Relaxed structures: Ni3Sn2Sb

Films of Ni3Sn2Sb with (100) faces were cut to different thicknesses. Each has the bulk's composition, and bare surfaces. Indices refer to the conventional cell of the ordered crystal (Cmcm). The in-plane lattice was held at the bulk's, and all atoms relaxed.

Ni3Sn2Sb (Cmcm), relaxed in PBEsol:
{"group": "Cmcm", "cell": {"a": 11.768, "b": 6.797, "c": 5.018}, "sites": [["Ni", "4a", 0, 0, 0], ["Ni", "8e", 0.162, 0.5, 0], ["Sb", "4c", 0, 0.3272, 0.75], ["Sn", "8g", 0.1695, 0.1642, 0.25]]}

The (100) surface of Ni3Sn2Sb (Cmcm), 5.9 Å film, relaxed in r2SCAN:
12
Lattice="5.0501 0 0 0 6.8281 0 0 0 16.9905" pbc="T T F"
Sn 1.263 2.218 6.55
Sn 3.788 4.61 6.55
Ni 0 0 6.724
Ni 2.525 0 6.724
Sb 3.788 1.221 8.495
Ni 0 3.414 8.495
Ni 2.525 3.414 8.495
Sb 1.263 5.607 8.495
Ni 0 0 10.267
Ni 2.525 0 10.267
Sn 1.263 2.218 10.44
Sn 3.788 4.61 10.44

The (100) surface of Ni3Sn2Sb (Cmcm), 5.9 Å film, relaxed in PBEsol:
12
Lattice="5.0181 0 0 0 6.7976 0 0 0 16.9905" pbc="T T F"
Sn 1.255 2.212 6.556
Sn 3.764 4.585 6.556
Ni 0 0 6.716
Ni 2.509 0 6.716
Sb 3.764 1.209 8.495
Ni 0 3.399 8.495
Ni 2.509 3.399 8.495
Sb 1.255 5.589 8.495
Ni 0 0 10.275
Ni 2.509 0 10.275
Sn 1.255 2.212 10.435
Sn 3.764 4.585 10.435

The (100) surface of Ni3Sn2Sb (Cmcm), 11.8 Å film, relaxed in r2SCAN:
24
Lattice="5.0501 0 0 0 6.8281 0 0 0 22.8747" pbc="T T F"
Sn 1.263 2.224 6.508
Sn 3.788 4.604 6.508
Ni 0 0 6.692
Ni 2.525 0 6.692
Sb 3.788 1.204 8.475
Ni 0 3.414 8.474
Ni 2.525 3.414 8.474
Sb 1.263 5.624 8.475
Ni 0 0 10.393
Ni 2.525 0 10.393
Sn 1.263 2.305 10.481
Sn 3.788 4.523 10.481
Sn 3.788 1.109 12.393
Sn 1.263 5.719 12.393
Ni 0 3.414 12.482
Ni 2.525 3.414 12.482
Ni 0 0 14.401
Ni 2.525 0 14.401
Sb 1.263 2.21 14.399
Sb 3.788 4.618 14.399
Ni 0 3.414 16.183
Ni 2.525 3.414 16.183
Sn 3.788 1.19 16.367
Sn 1.263 5.638 16.367

The (100) surface of Ni3Sn2Sb (Cmcm), 11.8 Å film, relaxed in PBEsol:
24
Lattice="5.0181 0 0 0 6.7976 0 0 0 22.8747" pbc="T T F"
Sn 1.255 2.218 6.531
Sn 3.764 4.58 6.531
Ni 0 0 6.694
Ni 2.509 0 6.694
Sb 3.764 1.192 8.488
Ni 0 3.399 8.491
Ni 2.509 3.399 8.491
Sb 1.255 5.606 8.488
Ni 0 0 10.394
Ni 2.509 0 10.394
Sn 1.255 2.293 10.488
Sn 3.764 4.505 10.488
Sn 3.764 1.106 12.387
Sn 1.255 5.692 12.387
Ni 0 3.399 12.48
Ni 2.509 3.399 12.48
Ni 0 0 14.383
Ni 2.509 0 14.383
Sb 1.255 2.207 14.387
Sb 3.764 4.59 14.387
Ni 0 3.399 16.18
Ni 2.509 3.399 16.18
Sn 3.764 1.181 16.343
Sn 1.255 5.617 16.343

The (100) surface of Ni3Sn2Sb (Cmcm), 17.7 Å film, relaxed in r2SCAN:
36
Lattice="5.0501 0 0 0 6.8281 0 0 0 28.7588" pbc="T T F"
Sn 1.263 2.222 6.498
Sn 3.788 4.607 6.498
Ni 0 0 6.67
Ni 2.525 0 6.67
Sb 3.788 1.198 8.455
Ni 0 3.414 8.464
Ni 2.525 3.414 8.464
Sb 1.263 5.63 8.455
Ni 0 0 10.38
Ni 2.525 0 10.38
Sn 1.263 2.305 10.471
Sn 3.788 4.523 10.471
Sn 3.788 1.118 12.374
Sn 1.263 5.71 12.374
Ni 0 3.414 12.47
Ni 2.525 3.414 12.47
Ni 0 0 14.379
Ni 2.525 0 14.379
Sb 1.263 2.228 14.379
Sb 3.788 4.6 14.379
Ni 0 3.414 16.289
Ni 2.525 3.414 16.289
Sn 3.788 1.118 16.385
Sn 1.263 5.71 16.385
Sn 1.263 2.305 18.287
Sn 3.788 4.523 18.287
Ni 0 0 18.379
Ni 2.525 0 18.379
Sb 3.788 1.198 20.303
Ni 0 3.414 20.295
Ni 2.525 3.414 20.295
Sb 1.263 5.63 20.303
Ni 0 0 22.089
Ni 2.525 0 22.089
Sn 1.263 2.222 22.261
Sn 3.788 4.607 22.261

The (100) surface of Ni3Sn2Sb (Cmcm), 17.7 Å film, relaxed in PBEsol:
36
Lattice="5.0181 0 0 0 6.7976 0 0 0 28.7588" pbc="T T F"
Sn 1.255 2.216 6.535
Sn 3.764 4.582 6.535
Ni 0 0 6.687
Ni 2.509 0 6.687
Sb 3.764 1.185 8.483
Ni 0 3.399 8.494
Ni 2.509 3.399 8.494
Sb 1.255 5.612 8.483
Ni 0 0 10.399
Ni 2.509 0 10.399
Sn 1.255 2.293 10.489
Sn 3.764 4.505 10.489
Sn 3.764 1.114 12.385
Sn 1.255 5.683 12.385
Ni 0 3.399 12.479
Ni 2.509 3.399 12.479
Ni 0 0 14.379
Ni 2.509 0 14.379
Sb 1.255 2.221 14.379
Sb 3.764 4.577 14.379
Ni 0 3.399 16.28
Ni 2.509 3.399 16.28
Sn 3.764 1.114 16.374
Sn 1.255 5.683 16.374
Sn 1.255 2.293 18.27
Sn 3.764 4.505 18.27
Ni 0 0 18.36
Ni 2.509 0 18.36
Sb 3.764 1.185 20.275
Ni 0 3.399 20.265
Ni 2.509 3.399 20.265
Sb 1.255 5.612 20.275
Ni 0 0 22.072
Ni 2.509 0 22.072
Sn 1.255 2.216 22.224
Sn 3.764 4.582 22.224
